Relaxed structures: P6/mmm VB2(10-12) on F-43m CdSe(110)

3 cells of VB2(10-12) on 2 of CdSe(110), with [10-1-1] along [001]; the film is strained by +2.1% and −3.5% in the plane and +0.4% along its normal. The learned potential PET-MAD placed the film on the substrate, for up to three pairs of terminations. DFT then relaxed up to 6 Å on each side of the interface, with the rest of the substrate held and the rest of the film rigid, and the same atoms of each slab alone.

The interface (48 B, 22 Cd, 22 Se and 24 V atoms), relaxed in r2SCAN+rVV10:
116
Lattice="0 6.1109 0 -8.6421 0 0 0 0 48" pbc="T T F"
Se -6.476 1.693 7.411
Se -2.155 1.693 7.411
Cd -8.637 0.479 8.143
Cd -4.316 0.479 8.143
Cd -6.477 3.071 9.636
Cd -2.156 3.071 9.636
Se -8.639 4.598 9.805
Se -4.318 4.598 9.805
Se -6.477 1.574 11.873
Se -2.156 1.574 11.873
Cd -8.637 0.041 11.962
Cd -4.316 0.041 11.962
Cd -6.482 3.055 14.068
Cd -2.16 3.055 14.068
Se -4.321 4.583 14.068
Se 0 4.583 14.068
Cd -4.321 0 16.228
Cd 0 0 16.228
Se -6.482 1.528 16.228
Se -2.16 1.528 16.228
Cd -6.482 3.055 18.389
Cd -2.16 3.055 18.389
Se -4.321 4.583 18.389
Se 0 4.583 18.389
Cd -4.321 0 20.549
Cd 0 0 20.549
Se -6.482 1.528 20.549
Se -2.16 1.528 20.549
Cd -6.482 3.055 22.71
Cd -2.16 3.055 22.71
Se -4.321 4.583 22.71
Se 0 4.583 22.71
Cd -0.005 0.079 24.832
Se -6.442 1.508 24.833
Se -2.211 1.506 24.831
Cd -4.328 6.042 24.911
Cd -6.478 3.088 26.945
Cd -2.186 3.089 26.939
Se -0.011 4.54 26.898
Se -4.332 4.591 27.142
Se -6.923 1.335 28.88
Se -1.762 1.337 28.88
Cd -0.025 5.311 29.389
Cd -4.342 5.894 29.444
V -0.022 1.828 30.811
V -5.77 1.808 30.926
V -2.916 1.809 30.927
B -0.022 3.99 31.233
B -5.778 4.027 31.256
B -2.908 4.027 31.256
B -4.343 3.267 31.528
B -7.213 3.277 31.555
B -1.473 3.277 31.555
V -7.223 5.456 32.186
V -4.343 5.458 32.177
V -1.463 5.456 32.185
B -7.223 1.695 32.472
B -4.343 1.709 32.547
B -1.463 1.695 32.472
B -5.785 0.912 32.937
B -2.901 0.911 32.936
B -0.022 0.917 32.902
V -5.783 3.224 33.434
V -2.904 3.224 33.434
V -0.022 3.211 33.405
B -5.784 5.529 33.84
B -2.902 5.529 33.84
B -0.022 5.535 33.826
B -7.229 4.759 34.264
B -4.343 4.753 34.276
B -1.458 4.759 34.264
V -4.343 0.943 34.709
V -7.229 0.952 34.702
V -1.457 0.952 34.702
B -7.227 3.253 35.135
B -4.343 3.254 35.147
B -1.46 3.253 35.135
B -5.787 2.49 35.577
B -2.9 2.49 35.577
B -0.022 2.489 35.571
V -5.784 4.788 36.013
V -2.903 4.788 36.013
V -0.022 4.788 36.013
B -5.784 0.991 36.44
B -2.903 0.991 36.44
B -0.022 0.991 36.44
B -7.224 0.221 36.874
B -4.343 0.221 36.874
B -1.463 0.221 36.874
V -7.224 2.503 37.307
V -4.343 2.503 37.307
V -1.463 2.503 37.307
B -7.224 4.814 37.728
B -4.343 4.814 37.728
B -1.462 4.814 37.728
B -5.784 4.017 38.161
B -2.903 4.017 38.161
B -0.022 4.017 38.161
V -5.783 0.253 38.568
V -2.902 0.253 38.568
V -0.022 0.253 38.568
B -5.784 2.541 39.164
B -2.903 2.541 39.164
B -0.022 2.541 39.164
B -7.224 1.782 39.646
B -4.343 1.782 39.646
B -1.462 1.782 39.646
V -7.224 4.174 39.805
V -4.343 4.174 39.805
V -1.463 4.174 39.805
B -7.224 0.224 40.39
B -4.343 0.224 40.39
B -1.462 0.224 40.39
B -5.783 5.484 40.62
B -2.903 5.484 40.62
B -0.022 5.484 40.62

The strained slab of P6/mmm VB2(10-12) alone (48 B and 24 V atoms), relaxed in r2SCAN+rVV10:
72
Lattice="0 6.1109 0 -8.6421 0 0 0 0 23.04" pbc="T T F"
V -5.784 1.778 6.686
V -2.903 1.778 6.686
V -0.022 1.778 6.686
B -5.784 4.053 6.974
B -2.902 4.053 6.974
B -0.022 4.053 6.974
B -7.224 3.3 7.142
B -4.343 3.3 7.142
B -1.462 3.3 7.141
V -7.224 5.479 7.871
V -4.343 5.479 7.871
V -1.462 5.479 7.871
B -7.224 1.718 8.217
B -4.343 1.718 8.217
B -1.462 1.718 8.217
B -5.783 0.923 8.672
B -2.903 0.923 8.672
B -0.022 0.923 8.672
V -5.783 3.218 9.158
V -2.903 3.218 9.158
V -0.022 3.218 9.158
B -5.783 5.527 9.544
B -2.903 5.527 9.544
B -0.022 5.527 9.544
B -7.224 4.753 9.979
B -4.343 4.753 9.979
B -1.462 4.753 9.979
V -7.224 0.951 10.422
V -4.343 0.951 10.422
V -1.462 0.951 10.422
B -7.224 3.258 10.856
B -4.343 3.258 10.856
B -1.462 3.258 10.856
B -5.783 2.495 11.297
B -2.903 2.495 11.297
B -0.022 2.495 11.297
V -5.783 4.794 11.733
V -2.902 4.794 11.733
V -0.022 4.794 11.733
B -5.783 0.996 12.16
B -2.903 0.996 12.16
B -0.022 0.996 12.16
B -7.224 0.226 12.594
B -4.343 0.226 12.594
B -1.462 0.226 12.594
V -7.224 2.508 13.027
V -4.343 2.508 13.027
V -1.462 2.508 13.027
B -7.224 4.819 13.448
B -4.343 4.819 13.448
B -1.462 4.819 13.448
B -5.783 4.022 13.882
B -2.903 4.022 13.882
B -0.022 4.022 13.882
V -5.783 0.258 14.288
V -2.902 0.258 14.288
V -0.021 0.258 14.288
B -5.784 2.546 14.884
B -2.903 2.546 14.884
B -0.022 2.546 14.884
B -7.224 1.788 15.367
B -4.343 1.788 15.367
B -1.462 1.788 15.367
V -7.224 4.179 15.526
V -4.343 4.179 15.526
V -1.463 4.179 15.526
B -7.223 0.229 16.111
B -4.343 0.229 16.111
B -1.462 0.229 16.111
B -5.783 5.49 16.34
B -2.902 5.49 16.34
B -0.022 5.49 16.34

The interface (48 B, 22 Cd, 22 Se and 24 V atoms), relaxed in r2SCAN+rVV10:
116
Lattice="0 6.1109 0 -8.6421 0 0 0 0 46.08" pbc="T T F"
Se -6.476 1.693 6.552
Se -2.155 1.693 6.552
Cd -8.637 0.479 7.284
Cd -4.316 0.479 7.284
Cd -6.477 3.071 8.777
Cd -2.156 3.071 8.777
Se -8.639 4.598 8.946
Se -4.318 4.598 8.946
Se -6.477 1.574 11.014
Se -2.156 1.574 11.014
Cd -8.637 0.041 11.103
Cd -4.316 0.041 11.103
Cd -6.482 3.055 13.209
Cd -2.16 3.055 13.209
Se -4.321 4.583 13.209
Se 0 4.583 13.209
Cd -4.321 0 15.369
Cd 0 0 15.369
Se -6.482 1.528 15.369
Se -2.16 1.528 15.369
Cd -6.482 3.055 17.53
Cd -2.16 3.055 17.53
Se -4.321 4.583 17.53
Se 0 4.583 17.53
Cd -4.321 0 19.69
Cd 0 0 19.69
Se -6.482 1.528 19.69
Se -2.16 1.528 19.69
Cd -6.482 3.055 21.851
Cd -2.16 3.055 21.851
Se -4.321 4.583 21.851
Se 0 4.583 21.851
Cd -8.607 0.033 23.97
Cd -4.354 0.03 23.971
Se -2.16 1.501 24.001
Se -6.48 1.566 24.009
Cd -2.162 3.136 26.048
Se -8.64 4.584 26.09
Se -4.323 4.588 26.096
Cd -6.48 3.053 26.219
Se -6.483 1.291 28.16
Cd -8.535 5.772 28.449
Se -2.163 1.907 28.505
Cd -4.416 5.79 28.451
B -2.167 3.544 29.751
B -7.934 3.548 29.905
B -5.042 3.548 29.905
B -3.611 4.343 30.136
B -0.723 4.343 30.136
B -6.488 4.338 30.176
V -3.592 2.136 30.739
V -0.741 2.136 30.739
V -6.487 2.164 30.651
B -6.488 5.848 31.013
B -3.612 5.873 30.982
B -0.721 5.873 30.982
B -7.925 0.527 31.442
B -5.051 0.527 31.442
B -2.167 0.512 31.455
V -7.936 4.34 31.994
V -5.04 4.34 31.994
V -2.167 4.371 31.954
B -7.92 2.033 32.355
B -5.056 2.033 32.355
B -2.167 2.029 32.365
B -6.488 2.82 32.82
B -3.605 2.819 32.816
B -0.728 2.819 32.816
V -6.488 0.511 33.259
V -3.609 0.513 33.259
V -0.724 0.513 33.259
B -6.488 4.322 33.697
B -3.603 4.324 33.684
B -0.73 4.324 33.684
B -7.93 5.098 34.124
B -5.046 5.098 34.124
B -2.167 5.1 34.12
V -7.928 2.796 34.549
V -5.047 2.796 34.549
V -2.167 2.794 34.538
B -7.928 0.488 34.995
B -5.047 0.488 34.995
B -2.167 0.488 34.995
B -6.488 1.249 35.429
B -3.607 1.249 35.429
B -0.727 1.249 35.429
V -6.488 5.063 35.866
V -3.607 5.063 35.866
V -0.726 5.063 35.866
B -6.488 2.748 36.296
B -3.607 2.748 36.296
B -0.726 2.748 36.296
B -7.928 3.523 36.727
B -5.048 3.523 36.727
B -2.167 3.523 36.727
V -7.928 1.231 37.118
V -5.047 1.231 37.118
V -2.166 1.231 37.118
B -7.929 5.023 37.621
B -5.048 5.023 37.621
B -2.167 5.023 37.621
B -6.489 5.82 38.052
B -3.608 5.82 38.052
B -0.727 5.82 38.052
V -6.488 3.457 38.397
V -3.607 3.457 38.397
V -0.727 3.457 38.397
B -6.489 1.266 39.099
B -3.608 1.266 39.099
B -0.728 1.266 39.099
B -7.929 2.033 39.31
B -5.048 2.033 39.31
B -2.167 2.033 39.31
V -7.929 5.857 39.592
V -5.048 5.857 39.592
V -2.167 5.857 39.592

The strained slab of P6/mmm VB2(10-12) alone (48 B and 24 V atoms), relaxed in r2SCAN+rVV10:
72
Lattice="0 6.1109 0 -8.6421 0 0 0 0 23.04" pbc="T T F"
B -7.928 3.496 6.687
B -5.048 3.496 6.687
B -2.167 3.496 6.687
B -6.488 4.31 6.934
B -3.607 4.31 6.934
B -0.726 4.31 6.934
V -6.488 2.157 7.491
V -3.607 2.157 7.491
V -0.726 2.157 7.491
B -6.488 5.866 7.704
B -3.607 5.866 7.704
B -0.726 5.866 7.704
B -7.928 0.526 8.155
B -5.048 0.526 8.155
B -2.167 0.526 8.155
V -7.928 4.37 8.722
V -5.048 4.37 8.722
V -2.167 4.37 8.722
B -7.928 2.015 9.128
B -5.048 2.015 9.128
B -2.167 2.015 9.128
B -6.488 2.816 9.568
B -3.607 2.816 9.568
B -0.726 2.816 9.568
V -6.488 0.502 10.006
V -3.607 0.502 10.006
V -0.726 0.502 10.006
B -6.488 4.321 10.436
B -3.607 4.321 10.436
B -0.726 4.321 10.436
B -7.928 5.097 10.873
B -5.048 5.097 10.873
B -2.167 5.097 10.873
V -7.928 2.793 11.297
V -5.048 2.793 11.297
V -2.167 2.793 11.297
B -7.928 0.487 11.741
B -5.047 0.487 11.741
B -2.167 0.487 11.741
B -6.488 1.247 12.175
B -3.607 1.247 12.175
B -0.727 1.247 12.175
V -6.488 5.061 12.612
V -3.607 5.061 12.612
V -0.727 5.061 12.612
B -6.488 2.747 13.043
B -3.607 2.747 13.043
B -0.727 2.747 13.043
B -7.928 3.521 13.473
B -5.048 3.521 13.473
B -2.167 3.521 13.473
V -7.928 1.229 13.864
V -5.047 1.229 13.864
V -2.167 1.229 13.864
B -7.929 5.021 14.367
B -5.048 5.021 14.367
B -2.168 5.021 14.367
B -6.489 5.819 14.799
B -3.608 5.819 14.799
B -0.727 5.819 14.799
V -6.488 3.455 15.144
V -3.607 3.455 15.144
V -0.727 3.455 15.144
B -6.489 1.264 15.846
B -3.608 1.264 15.846
B -0.728 1.264 15.846
B -7.929 2.031 16.057
B -5.048 2.031 16.057
B -2.167 2.031 16.057
V -7.929 5.855 16.339
V -5.048 5.855 16.339
V -2.167 5.855 16.339
